Relaxed point defects in Pr3Th5As8 (R-3m)

Each is one defect in a periodic cell, named by the atoms that it adds and removes. Nearby atoms may have rearranged, and its site needn't be the most stable one. Unless it was free, the lattice is the bulk crystal's, which may come from another functional.

One interstitial S atom (As32Pr12STh20), relaxed in r2SCAN+rVV10 with the lattice free:
65
Lattice="8.5476 4.9356 -6.9784 0.0006 9.8702 6.9784 8.5475 -4.9349 6.9788" pbc="T T T"
As 8.754 4.796 -1.804
As 6.388 1.229 -1.723
As 14.939 1.226 -1.723
As 12.828 4.898 -1.74
As 10.661 8.63 -1.723
As 8.545 12.318 -1.739
S 6.381 6.166 -0.907
Th 6.407 3.675 -0.002
Th 10.695 3.676 -0.015
Th 8.552 7.39 -0.002
As 4.273 2.445 1.684
As 12.819 2.45 1.672
As 8.537 2.469 1.705
As 10.661 6.149 1.705
As 8.549 9.853 1.684
As 6.426 6.14 1.973
Pr 14.956 1.216 3.4
Pr 2.15 1.217 3.466
Pr 6.405 1.217 3.48
Pr 10.657 1.217 3.462
Pr 4.257 4.908 3.495
Th 8.546 4.917 3.5
Pr 12.805 4.938 3.462
Pr 6.409 8.635 3.495
Pr 10.679 8.62 3.48
Pr 8.552 12.306 3.466
As 12.606 -0.164 5.152
As 14.976 3.94 5.152
As 2.136 11.087 5.239
As 10.704 11.087 5.238
As 8.531 -0.019 5.256
As 6.417 3.692 5.259
As 10.664 3.694 5.253
As 4.27 7.386 5.278
As 8.541 7.373 5.259
As 12.812 7.397 5.256
Th 10.661 -1.264 6.961
Th 6.407 -1.24 6.956
Th 4.274 2.448 6.965
Th 8.535 2.448 6.965
Th 12.781 2.471 6.991
Th 2.131 6.158 6.962
Th 6.407 6.151 6.978
Th 10.678 6.16 6.965
Th 14.956 6.175 6.961
Th 12.808 9.847 6.956
Th 4.263 9.851 6.962
Th 8.548 9.851 6.965
As 8.54 -2.465 8.675
As 6.416 1.218 8.68
As 10.664 1.209 8.684
As 4.261 4.931 8.68
As 8.55 4.914 8.663
As 12.816 4.937 8.684
As 2.156 8.606 8.679
As 6.391 8.62 8.68
As 10.684 8.61 8.68
As 14.936 8.612 8.675
Th 8.546 0.009 10.444
Pr 6.407 3.697 10.448
Th 4.279 7.38 10.449
Pr 8.532 7.378 10.448
Th 12.796 7.371 10.444
Pr 10.677 3.686 10.459
Th 8.552 4.913 13.933
